Relaxed structures: I-42d CuBS2(101) on Immm Rb2PtS2(001)

4 cells of CuBS2(101) on 4 of Rb2PtS2(001), with [10-1] along [210]; the film is strained by +3.4% and −0.1% in the plane and −1.5% along its normal. The learned potential PET-MAD placed the film on the substrate, for up to three pairs of terminations. DFT then relaxed up to 6 Å on each side of the interface, with the rest of the substrate held and the rest of the film rigid, and the same atoms of each slab alone.

The interface (40 B, 40 Cu, 20 Pt, 40 Rb and 120 S atoms), relaxed in r2SCAN+rVV10:
260
Lattice="7.283 7.2623 0 -7.283 7.2623 0 0 0 60.48" pbc="T T F"
Rb -1.821 3.635 7.339
Rb 1.82 3.635 7.339
Rb -1.821 10.897 7.339
Rb 1.82 10.897 7.339
S -0.005 1.522 9
S -3.649 5.741 9
S -0.008 5.741 9
S 3.634 5.741 9
Pt -5.469 7.263 9.001
Pt -1.827 7.263 9.001
Pt 1.814 7.263 9.001
Pt 5.456 7.263 9.001
S -3.646 8.785 9
S -0.005 8.785 9
S 3.637 8.785 9
S -0.008 13.003 9
Rb -1.827 3.631 10.957
Rb 1.814 3.631 10.957
Rb -1.827 10.893 10.957
Rb 1.814 10.893 10.957
Rb -7.282 7.261 12.035
Rb -3.64 7.261 12.035
Rb 0.001 7.261 12.035
Rb 3.643 7.261 12.035
S -1.821 2.104 13.935
S 1.821 2.104 13.935
Pt -3.641 3.631 13.935
Pt 0 3.631 13.935
Pt 3.641 3.631 13.935
S -1.821 5.158 13.935
S 1.821 5.158 13.935
S -1.821 9.367 13.935
S 1.821 9.367 13.935
Pt 0 10.893 13.935
S -1.821 12.42 13.935
S 1.821 12.42 13.935
Rb 0 0 15.812
Rb -3.641 7.262 15.812
Rb 0 7.262 15.812
Rb 3.641 7.262 15.812
Rb -1.821 3.631 16.953
Rb 1.821 3.631 16.953
Rb -1.821 10.893 16.953
Rb 1.821 10.893 16.953
S 0 1.527 18.831
S -3.641 5.736 18.831
S 0 5.736 18.831
S 3.641 5.736 18.831
Pt -5.462 7.262 18.831
Pt -1.821 7.262 18.831
Pt 1.821 7.262 18.831
Pt 5.462 7.262 18.831
S -3.641 8.789 18.831
S 0 8.789 18.831
S 3.641 8.789 18.831
S 0 12.998 18.831
Rb -1.821 3.631 20.708
Rb 1.821 3.631 20.708
Rb -1.821 10.893 20.708
Rb 1.821 10.893 20.708
Rb 0 0 21.849
Rb -3.641 7.262 21.849
Rb 0 7.262 21.849
Rb 3.641 7.262 21.849
S -1.821 2.104 23.727
S 1.821 2.104 23.727
Pt -3.641 3.631 23.727
Pt 0 3.631 23.727
Pt 3.641 3.631 23.727
S -1.821 5.158 23.727
S 1.821 5.158 23.727
S -1.821 9.367 23.727
S 1.821 9.367 23.727
Pt 0 10.893 23.727
S -1.821 12.42 23.727
S 1.821 12.42 23.727
Rb -0.013 0.017 25.574
Rb 0.003 7.245 25.596
Rb -3.627 7.262 25.578
Rb 3.637 7.252 25.604
Rb 1.812 3.651 26.748
Rb -1.79 10.892 26.713
Rb -1.858 3.634 26.765
Rb 1.831 10.887 26.889
Pt -5.458 7.353 28.484
S -0.028 1.571 28.628
S -0.056 5.712 28.64
S 3.684 5.71 28.641
S -3.665 5.806 28.622
Pt 1.816 7.179 28.624
Pt -1.823 7.276 28.624
Pt 5.461 7.269 28.627
S 0.038 8.703 28.578
S 3.602 8.702 28.609
S -3.618 8.836 28.586
S 0.029 13.069 28.563
Rb -1.56 10.818 30.346
Rb 1.8 3.796 30.491
Rb -2.154 3.404 30.628
Rb -5.624 6.571 31.4
S -0.253 5.441 32.928
S 5.212 7.241 32.945
S -3.883 9.073 32.957
S 1.564 10.83 32.967
S 0.274 1.925 33.577
S -3.363 5.53 33.603
S 2.083 7.378 33.56
B 1.384 5.661 33.742
S -1.554 11.006 33.651
B 6.797 7.466 33.845
B -2.254 9.27 33.798
B 3.19 11.066 33.799
B 2.034 2.317 34.242
B -1.587 5.915 34.229
B 3.849 7.718 34.215
B 0.226 11.362 34.26
S 2.289 4.277 34.559
S -1.339 7.877 34.56
S 4.122 9.683 34.556
S 0.482 13.325 34.575
Cu -1.051 2.802 35.244
Cu 0.775 8.247 35.24
Cu 4.393 4.642 35.278
Cu -4.688 6.452 35.255
S -1.133 5.001 35.864
S 4.312 6.826 35.864
S -4.784 8.649 35.864
S 0.689 10.444 35.88
Cu 1.109 5.034 36.333
Cu 6.563 6.878 36.283
Cu -2.527 8.665 36.302
Cu 2.943 10.481 36.304
S -0.4 1.722 37.138
S -4.04 5.348 37.132
S 1.418 7.165 37.134
S -2.223 10.791 37.14
B 1.528 1.827 37.466
B -2.109 5.456 37.462
B 3.345 7.271 37.464
B -0.291 10.903 37.469
S 1.955 3.664 37.988
S -1.686 7.295 37.988
S 3.776 9.111 37.988
S 0.135 12.742 37.988
B -1.686 2.271 38.527
B 3.776 4.087 38.527
B -5.328 5.903 38.527
B 0.135 7.718 38.527
S -1.57 4.204 38.851
S 3.893 6.02 38.851
S -5.211 7.835 38.851
S 0.251 9.651 38.851
Cu 0.567 4.524 39.574
Cu 6.029 6.339 39.574
Cu -3.074 8.155 39.574
Cu 2.388 9.971 39.574
S -1.262 1.286 40.138
S -4.904 4.917 40.138
S 0.558 6.732 40.138
S -3.083 10.363 40.138
Cu 0.951 1.297 40.695
Cu -2.691 4.928 40.695
Cu 2.771 6.744 40.695
Cu -0.87 10.375 40.695
S 1.288 3.425 41.429
S -2.353 7.056 41.429
S 3.109 8.872 41.429
S -0.532 12.503 41.429
B 3.222 3.534 41.754
B -0.419 7.165 41.754
B 5.043 8.98 41.754
B 1.401 12.611 41.754
S -1.806 3.544 42.278
S 3.656 5.36 42.278
S -5.448 7.176 42.278
S 0.015 8.991 42.278
B 0.015 3.967 42.817
B 5.477 5.783 42.817
B -3.627 7.598 42.817
B 1.835 9.414 42.817
S 0.131 5.9 43.141
S 5.593 7.716 43.141
S -3.51 9.531 43.141
S 1.952 11.347 43.141
Cu 0.447 0.773 43.864
Cu -3.194 4.404 43.864
Cu 2.268 6.22 43.864
Cu -1.374 9.851 43.864
S 0.438 2.981 44.428
S -3.203 6.613 44.428
S 2.259 8.428 44.428
S -1.382 12.059 44.428
Cu 2.651 2.993 44.985
Cu -0.99 6.624 44.985
Cu 4.472 8.439 44.985
Cu 0.831 12.071 44.985
S -2.473 3.305 45.72
S 2.989 5.121 45.72
S -6.115 6.936 45.72
S -0.652 8.752 45.72
B -0.539 3.414 46.044
B 4.923 5.229 46.044
B -4.181 7.045 46.044
B 1.281 8.861 46.044
S -0.105 5.24 46.568
S 5.357 7.056 46.568
S -3.747 8.871 46.568
S 1.715 10.687 46.568
B -0.105 0.216 47.107
B -3.747 3.848 47.107
B 1.715 5.663 47.107
B -1.926 9.294 47.107
S 0.011 2.149 47.431
S -3.63 5.78 47.431
S 1.832 7.596 47.431
S -1.81 11.227 47.431
Cu 2.148 2.469 48.154
Cu -1.494 6.1 48.154
Cu 3.968 7.916 48.154
Cu 0.327 11.547 48.154
S 2.133 4.674 48.716
S -1.508 8.306 48.716
S 3.954 10.121 48.716
S 0.313 13.752 48.716
Cu -1.121 2.818 49.277
Cu 4.341 4.634 49.277
Cu -4.763 6.449 49.277
Cu 0.7 8.265 49.277
S -0.797 4.959 49.993
S 4.665 6.775 49.993
S -4.439 8.59 49.993
S 1.023 10.406 49.993
B 1.128 5.093 50.321
B 6.591 6.909 50.321
B -2.513 8.724 50.321
B 2.949 10.54 50.321
S -0.262 1.459 50.884
S -3.903 5.09 50.884
S 1.559 6.906 50.884
S -2.083 10.537 50.884
B 1.595 1.832 51.424
B -2.047 5.464 51.424
B 3.416 7.279 51.424
B -0.226 10.91 51.424
S 1.752 3.797 51.678
S -1.89 7.428 51.678
S 3.573 9.244 51.678
S -0.069 12.875 51.678
Cu -1.646 2.669 52.144
Cu 3.816 4.485 52.144
Cu -5.287 6.3 52.144
Cu 0.175 8.116 52.144
Cu 0.159 4.241 52.987
Cu 5.621 6.057 52.987
Cu -3.483 7.872 52.987
Cu 1.979 9.688 52.987
S -1.878 4.693 53.16
S 3.584 6.508 53.16
S -5.519 8.324 53.16
S -0.057 10.139 53.16

The strained slab of I-42d CuBS2(101) alone (40 B, 40 Cu and 80 S atoms), relaxed in r2SCAN+rVV10:
160
Lattice="7.283 7.2623 0 -7.283 7.2623 0 0 0 33.6" pbc="T T F"
S -0.269 5.434 6.699
S 5.193 7.249 6.699
S -3.911 9.065 6.699
S 1.551 10.88 6.7
S 0.26 1.943 7.324
S -3.381 5.575 7.324
S 2.081 7.391 7.324
S -1.56 11.022 7.324
B 1.366 5.676 7.529
B 6.828 7.491 7.529
B -2.275 9.307 7.529
B 3.187 11.122 7.529
B 2.044 2.289 7.966
B -1.597 5.92 7.967
B 3.864 7.736 7.966
B 0.223 11.367 7.967
S 2.298 4.289 8.286
S -1.344 7.92 8.286
S 4.119 9.735 8.286
S 0.477 13.367 8.286
Cu -1.054 2.826 8.985
Cu 4.409 4.642 8.985
Cu -4.695 6.457 8.985
Cu 0.767 8.273 8.985
S -1.137 5.022 9.61
S 4.325 6.838 9.61
S -4.778 8.653 9.609
S 0.684 10.469 9.61
Cu 1.118 5.037 10.055
Cu 6.58 6.852 10.055
Cu -2.524 8.668 10.054
Cu 2.939 10.483 10.054
S -0.406 1.722 10.871
S -4.048 5.353 10.87
S 1.414 7.169 10.87
S -2.227 10.8 10.87
B 1.524 1.827 11.203
B -2.118 5.458 11.203
B 3.344 7.274 11.203
B -0.297 10.905 11.203
S 1.952 3.665 11.725
S -1.69 7.296 11.725
S 3.772 9.112 11.725
S 0.131 12.743 11.725
B -1.69 2.272 12.264
B 3.772 4.088 12.264
B -5.331 5.903 12.264
B 0.131 7.719 12.264
S -1.573 4.205 12.588
S 3.889 6.021 12.588
S -5.215 7.836 12.588
S 0.247 9.652 12.588
Cu 0.563 4.525 13.311
Cu 6.025 6.34 13.311
Cu -3.078 8.156 13.311
Cu 2.384 9.971 13.311
S -1.266 1.286 13.876
S -4.908 4.917 13.876
S 0.555 6.733 13.876
S -3.087 10.364 13.876
Cu 0.947 1.298 14.433
Cu -2.695 4.929 14.433
Cu 2.768 6.744 14.433
Cu -0.874 10.376 14.433
S 1.284 3.426 15.167
S -2.357 7.057 15.167
S 3.105 8.873 15.167
S -0.536 12.504 15.167
B 3.218 3.534 15.492
B -0.423 7.165 15.492
B 5.039 8.981 15.492
B 1.397 12.612 15.492
S -1.81 3.545 16.015
S 3.652 5.361 16.015
S -5.451 7.176 16.015
S 0.011 8.992 16.015
B 0.011 3.968 16.555
B 5.473 5.784 16.555
B -3.631 7.599 16.555
B 1.832 9.415 16.555
S 0.127 5.901 16.878
S 5.589 7.716 16.878
S -3.514 9.532 16.878
S 1.948 11.348 16.878
Cu 0.443 0.774 17.601
Cu -3.198 4.405 17.601
Cu 2.264 6.221 17.601
Cu -1.378 9.852 17.601
S 0.435 2.982 18.166
S -3.207 6.613 18.166
S 2.255 8.429 18.166
S -1.386 12.06 18.166
Cu 2.647 2.994 18.723
Cu -0.994 6.625 18.723
Cu 4.468 8.44 18.723
Cu 0.827 12.071 18.723
S -2.477 3.306 19.457
S 2.985 5.122 19.457
S -6.118 6.937 19.457
S -0.656 8.753 19.457
B -0.543 3.415 19.782
B 4.919 5.23 19.782
B -4.185 7.046 19.782
B 1.278 8.861 19.782
S -0.109 5.241 20.305
S 5.353 7.057 20.305
S -3.751 8.872 20.305
S 1.711 10.688 20.305
B -0.109 0.217 20.844
B -3.751 3.848 20.844
B 1.711 5.664 20.844
B -1.93 9.295 20.844
S 0.007 2.15 21.169
S -3.634 5.781 21.169
S 1.828 7.597 21.169
S -1.813 11.228 21.169
Cu 2.144 2.47 21.891
Cu -1.498 6.101 21.891
Cu 3.965 7.916 21.891
Cu 0.323 11.547 21.891
S 2.13 4.675 22.454
S -1.512 8.306 22.454
S 3.95 10.122 22.454
S 0.309 13.753 22.454
Cu -1.125 2.819 23.014
Cu 4.337 4.635 23.014
Cu -4.766 6.45 23.014
Cu 0.696 8.266 23.014
S -0.801 4.96 23.73
S 4.661 6.776 23.73
S -4.443 8.591 23.73
S 1.019 10.407 23.73
B 1.125 5.094 24.058
B 6.587 6.909 24.058
B -2.517 8.725 24.058
B 2.945 10.54 24.058
S -0.266 1.46 24.622
S -3.907 5.091 24.622
S 1.555 6.907 24.622
S -2.087 10.538 24.622
B 1.591 1.833 25.161
B -2.05 5.464 25.161
B 3.412 7.28 25.161
B -0.23 10.911 25.161
S 1.748 3.798 25.416
S -1.893 7.429 25.416
S 3.569 9.245 25.416
S -0.073 12.876 25.416
Cu -1.649 2.67 25.881
Cu 3.813 4.485 25.881
Cu -5.291 6.301 25.881
Cu 0.171 8.117 25.881
Cu 0.155 4.242 26.725
Cu 5.617 6.057 26.725
Cu -3.487 7.873 26.725
Cu 1.976 9.688 26.725
S -1.882 4.694 26.898
S 3.581 6.509 26.898
S -5.523 8.325 26.898
S -0.061 10.14 26.898

The interface (40 B, 40 Cu, 20 Pt, 40 Rb and 120 S atoms), relaxed in r2SCAN+rVV10:
260
Lattice="7.283 7.2623 0 -7.283 7.2623 0 0 0 60.48" pbc="T T F"
Rb -1.821 3.635 7.337
Rb 1.82 3.635 7.337
Rb -1.821 10.897 7.337
Rb 1.82 10.897 7.337
S -0.005 1.522 8.999
S -3.649 5.741 8.999
S -0.008 5.741 8.999
S 3.634 5.741 8.999
Pt -5.469 7.263 9
Pt -1.827 7.263 9
Pt 1.814 7.263 9
Pt 5.456 7.263 9
S -3.646 8.785 8.999
S -0.005 8.785 8.999
S 3.637 8.785 8.999
S -0.008 13.003 8.999
Rb -1.827 3.631 10.955
Rb 1.814 3.631 10.955
Rb -1.827 10.893 10.955
Rb 1.814 10.893 10.955
Rb -7.282 7.261 12.034
Rb -3.64 7.261 12.034
Rb 0.001 7.261 12.034
Rb 3.643 7.261 12.034
S -1.821 2.104 13.934
S 1.821 2.104 13.934
Pt -3.641 3.631 13.934
Pt 0 3.631 13.934
Pt 3.641 3.631 13.934
S -1.821 5.158 13.934
S 1.821 5.158 13.934
S -1.821 9.367 13.934
S 1.821 9.367 13.934
Pt 0 10.893 13.934
S -1.821 12.42 13.934
S 1.821 12.42 13.934
Rb 0 0 15.811
Rb -3.641 7.262 15.811
Rb 0 7.262 15.811
Rb 3.641 7.262 15.811
Rb -1.821 3.631 16.952
Rb 1.821 3.631 16.952
Rb -1.821 10.893 16.952
Rb 1.821 10.893 16.952
S 0 1.527 18.829
S -3.641 5.736 18.829
S 0 5.736 18.829
S 3.641 5.736 18.829
Pt -5.462 7.262 18.829
Pt -1.821 7.262 18.829
Pt 1.821 7.262 18.829
Pt 5.462 7.262 18.829
S -3.641 8.789 18.829
S 0 8.789 18.829
S 3.641 8.789 18.829
S 0 12.998 18.829
Rb -1.821 3.631 20.707
Rb 1.821 3.631 20.707
Rb -1.821 10.893 20.707
Rb 1.821 10.893 20.707
Rb 0 0 21.848
Rb -3.641 7.262 21.848
Rb 0 7.262 21.848
Rb 3.641 7.262 21.848
S -1.821 2.104 23.725
S 1.821 2.104 23.725
Pt -3.641 3.631 23.725
Pt 0 3.631 23.725
Pt 3.641 3.631 23.725
S -1.821 5.158 23.725
S 1.821 5.158 23.725
S -1.821 9.367 23.725
S 1.821 9.367 23.725
Pt 0 10.893 23.725
S -1.821 12.42 23.725
S 1.821 12.42 23.725
Rb 3.643 7.243 25.641
Rb -3.642 7.271 25.647
Rb 0.001 14.512 25.641
Rb 0.002 7.266 25.66
Rb -1.814 3.633 26.652
Rb -1.819 10.892 26.729
Rb 1.815 10.888 26.741
Rb 1.831 3.627 26.756
S 0.006 1.493 28.644
S 3.642 8.754 28.627
S 0.018 5.749 28.703
S 3.631 5.726 28.674
S -3.652 5.752 28.669
Pt 5.466 7.239 28.682
Pt -5.459 7.257 28.668
Pt -1.818 7.255 28.709
Pt 1.824 7.256 28.695
S -3.638 8.778 28.675
S 0.003 8.773 28.705
S 0.016 12.991 28.677
Rb -1.828 3.627 30.008
Rb -1.808 10.916 30.309
Rb 1.864 10.829 30.41
Rb 1.783 3.554 30.471
Cu 0.384 7.669 32.837
S 3.447 6.17 32.907
S -5.652 7.966 32.922
S -1.993 4.335 33.003
Cu -5.112 5.937 33.016
S -0.158 9.716 32.962
Cu -1.488 2.297 33.08
Cu 3.914 4.157 33.188
Cu 5.528 5.929 33.896
Cu -3.578 7.73 33.887
Cu 0.072 4.112 33.983
Cu 1.883 9.529 33.955
S 0.724 6.21 34.379
S 6.2 7.984 34.427
S -2.9 9.787 34.426
S 2.546 11.632 34.401
B -2.779 4.505 34.719
B 2.694 6.315 34.661
B -6.388 8.119 34.668
B -0.926 9.93 34.686
S 1.265 2.722 35.209
S -2.395 6.378 35.206
S 3.085 8.171 35.208
S -0.568 11.81 35.182
B 3.068 3.159 35.79
B -0.573 6.802 35.762
B 4.893 8.604 35.785
B 1.239 12.244 35.769
S -2.266 3.264 36.13
S 3.193 5.083 36.109
S -5.902 6.893 36.111
S -0.435 8.711 36.118
Cu -0.107 3.581 36.801
Cu 5.349 5.386 36.797
Cu -3.757 7.212 36.812
Cu 1.716 9.025 36.802
S -0.159 5.789 37.371
S 5.303 7.595 37.387
S -3.8 9.415 37.389
S 1.657 11.234 37.375
Cu 0.222 0.345 37.942
Cu -3.419 3.976 37.942
Cu 2.043 5.792 37.942
Cu -1.598 9.423 37.942
S 0.56 2.473 38.677
S -3.081 6.105 38.677
S 2.381 7.92 38.677
S -1.261 11.551 38.677
B 2.494 2.582 39.001
B -1.148 6.213 39.001
B 4.314 8.029 39.001
B 0.673 11.66 39.001
S -2.534 2.593 39.525
S 2.928 4.408 39.525
S -6.176 6.224 39.525
S -0.714 8.04 39.525
B -0.714 3.016 40.064
B 4.749 4.831 40.064
B -4.355 6.647 40.064
B 1.107 8.462 40.064
S -0.597 4.948 40.388
S 4.865 6.764 40.388
S -4.239 8.58 40.388
S 1.223 10.395 40.388
Cu 1.54 5.268 41.111
Cu 7.002 7.084 41.111
Cu -2.102 8.899 41.111
Cu 3.36 10.715 41.111
S -0.29 2.03 41.675
S -3.931 5.661 41.675
S 1.531 7.476 41.675
S -2.111 11.108 41.675
Cu 1.923 2.041 42.232
Cu -1.719 5.672 42.232
Cu 3.744 7.488 42.232
Cu 0.102 11.119 42.232
S 2.261 4.169 42.967
S -1.381 7.8 42.967
S 4.081 9.616 42.967
S 0.44 13.247 42.967
B -1.268 2.462 43.291
B 4.194 4.278 43.291
B -4.909 6.093 43.291
B 0.553 7.909 43.291
S -0.834 4.289 43.815
S 4.628 6.104 43.815
S -4.475 7.92 43.815
S 0.987 9.735 43.815
B 0.987 4.712 44.354
B 6.449 6.527 44.354
B -2.654 8.343 44.354
B 2.808 10.158 44.354
S -0.717 1.198 44.678
S -4.359 4.829 44.678
S 1.103 6.644 44.678
S -2.538 10.275 44.678
Cu 1.419 1.517 45.401
Cu -2.222 5.148 45.401
Cu 3.24 6.964 45.401
Cu -0.401 10.595 45.401
S 1.411 3.726 45.965
S -2.231 7.357 45.965
S 3.232 9.172 45.965
S -0.41 12.803 45.965
Cu -1.838 1.921 46.522
Cu 3.624 3.737 46.522
Cu -5.48 5.553 46.522
Cu -0.018 7.368 46.522
S -1.501 4.05 47.257
S 3.961 5.865 47.257
S -5.142 7.681 47.257
S 0.32 9.496 47.257
B 0.433 4.158 47.581
B 5.895 5.974 47.581
B -3.209 7.789 47.581
B 2.254 9.605 47.581
S 0.867 5.984 48.105
S 6.329 7.8 48.105
S -2.775 9.616 48.105
S 2.688 11.431 48.105
B 0.874 0.963 48.628
B -2.767 4.594 48.628
B 2.695 6.409 48.628
B -0.946 10.041 48.628
S 0.982 2.884 48.964
S -2.659 6.515 48.964
S 2.803 8.33 48.964
S -0.839 11.961 48.964
Cu 3.109 3.192 49.755
Cu -0.533 6.824 49.755
Cu 4.929 8.639 49.755
Cu 1.288 12.27 49.755
S -2.336 3.618 50.226
S 3.126 5.433 50.226
S -5.978 7.249 50.226
S -0.515 9.065 50.226
Cu -0.144 3.519 50.834
Cu 5.318 5.335 50.834
Cu -3.785 7.15 50.834
Cu 1.677 8.966 50.834
S 0.22 5.631 51.545
S 5.682 7.446 51.545
S -3.422 9.262 51.545
S 2.04 11.077 51.545
B 0.411 0.439 51.866
B -3.23 4.07 51.866
B 2.232 5.886 51.866
B -1.409 9.517 51.866
B 2.478 2.921 52.318
B -1.164 6.552 52.318
B 4.298 8.367 52.318
B 0.657 11.999 52.318
S 0.759 2.22 52.52
S -2.882 5.851 52.52
S 2.58 7.666 52.52
S -1.061 11.297 52.52
S -2.729 2.75 53.135
S 2.733 4.566 53.135
S -6.371 6.382 53.135
S -0.908 8.197 53.135

The strained slab of I-42d CuBS2(101) alone (40 B, 40 Cu and 80 S atoms), relaxed in r2SCAN+rVV10:
160
Lattice="7.283 7.2623 0 -7.283 7.2623 0 0 0 33.6" pbc="T T F"
S -1.995 4.334 6.696
S 3.467 6.15 6.696
S -5.637 7.965 6.696
S -0.175 9.781 6.696
Cu -1.512 2.302 6.844
Cu 3.95 4.118 6.844
Cu -5.154 5.933 6.845
Cu 0.308 7.749 6.845
Cu 0.062 4.098 7.704
Cu 5.524 5.914 7.704
Cu -3.58 7.729 7.704
Cu 1.882 9.545 7.704
S 0.74 6.172 8.181
S 6.202 7.987 8.181
S -2.902 9.803 8.181
S 2.56 11.618 8.181
B -2.749 4.493 8.436
B 2.713 6.309 8.435
B -6.391 8.125 8.436
B -0.928 9.94 8.436
S 1.265 2.728 8.968
S -2.377 6.359 8.968
S 3.085 8.175 8.968
S -0.556 11.806 8.968
B 3.074 3.16 9.544
B -0.568 6.791 9.544
B 4.895 8.607 9.544
B 1.254 12.238 9.544
S -2.256 3.261 9.879
S 3.206 5.077 9.879
S -5.897 6.893 9.879
S -0.435 8.708 9.879
Cu -0.105 3.571 10.567
Cu 5.357 5.387 10.567
Cu -3.746 7.202 10.567
Cu 1.716 9.018 10.567
S -0.152 5.777 11.148
S 5.31 7.593 11.148
S -3.794 9.409 11.148
S 1.669 11.224 11.148
Cu 0.232 0.333 11.705
Cu -3.409 3.965 11.705
Cu 2.053 5.78 11.705
Cu -1.589 9.411 11.705
S 0.57 2.462 12.439
S -3.072 6.093 12.439
S 2.391 7.908 12.439
S -1.251 11.539 12.439
B 2.504 2.57 12.764
B -1.138 6.201 12.764
B 4.324 8.017 12.764
B 0.683 11.648 12.764
S -2.525 2.581 13.287
S 2.938 4.397 13.287
S -6.166 6.212 13.287
S -0.704 8.028 13.287
B -0.704 3.004 13.827
B 4.758 4.82 13.827
B -4.345 6.635 13.827
B 1.117 8.451 13.827
S -0.587 4.937 14.15
S 4.875 6.752 14.15
S -4.229 8.568 14.15
S 1.233 10.383 14.15
Cu 1.549 5.256 14.873
Cu 7.011 7.072 14.873
Cu -2.092 8.887 14.873
Cu 3.37 10.703 14.873
S -0.28 2.018 15.438
S -3.922 5.649 15.438
S 1.541 7.465 15.438
S -2.101 11.096 15.438
Cu 1.933 2.029 15.995
Cu -1.709 5.66 15.995
Cu 3.754 7.476 15.995
Cu 0.112 11.107 15.995
S 2.271 4.157 16.729
S -1.371 7.789 16.729
S 4.091 9.604 16.729
S 0.45 13.235 16.729
B -1.258 2.45 17.054
B 4.204 4.266 17.054
B -4.899 6.081 17.054
B 0.563 7.897 17.054
S -0.824 4.277 17.577
S 4.638 6.093 17.577
S -4.465 7.908 17.577
S 0.997 9.724 17.577
B 0.997 4.7 18.117
B 6.459 6.515 18.117
B -2.645 8.331 18.117
B 2.818 10.146 18.117
S -0.707 1.186 18.441
S -4.349 4.817 18.441
S 1.113 6.633 18.441
S -2.528 10.264 18.441
Cu 1.429 1.506 19.163
Cu -2.212 5.137 19.163
Cu 3.25 6.952 19.163
Cu -0.391 10.583 19.163
S 1.421 3.714 19.728
S -2.221 7.345 19.728
S 3.241 9.161 19.728
S -0.4 12.792 19.728
Cu -1.829 1.91 20.285
Cu 3.634 3.725 20.285
Cu -5.47 5.541 20.285
Cu -0.008 7.356 20.285
S -1.491 4.038 21.019
S 3.971 5.853 21.019
S -5.132 7.669 21.019
S 0.33 9.485 21.019
B 0.443 4.146 21.344
B 5.905 5.962 21.344
B -3.199 7.777 21.344
B 2.264 9.593 21.344
S 0.877 5.973 21.867
S 6.339 7.788 21.867
S -2.765 9.604 21.867
S 2.697 11.419 21.867
B 0.884 0.951 22.391
B -2.757 4.582 22.391
B 2.705 6.398 22.391
B -0.936 10.029 22.391
S 0.992 2.872 22.727
S -2.65 6.503 22.727
S 2.812 8.319 22.727
S -0.829 11.95 22.727
Cu 3.118 3.181 23.517
Cu -0.523 6.812 23.517
Cu 4.939 8.627 23.517
Cu 1.298 12.258 23.517
S -2.326 3.606 23.988
S 3.136 5.422 23.988
S -5.968 7.237 23.988
S -0.506 9.053 23.988
Cu -0.134 3.507 24.597
Cu 5.328 5.323 24.597
Cu -3.776 7.138 24.597
Cu 1.687 8.954 24.597
S 0.229 5.619 25.308
S 5.692 7.434 25.308
S -3.412 9.25 25.308
S 2.05 11.066 25.308
B 0.421 0.427 25.628
B -3.22 4.058 25.628
B 2.242 5.874 25.628
B -1.4 9.505 25.628
B 2.487 2.909 26.08
B -1.154 6.54 26.08
B 4.308 8.356 26.08
B 0.666 11.987 26.08
S 0.769 2.208 26.283
S -2.872 5.839 26.283
S 2.59 7.654 26.283
S -1.051 11.285 26.283
S -2.719 2.739 26.898
S 2.743 4.554 26.898
S -6.361 6.37 26.898
S -0.899 8.185 26.898
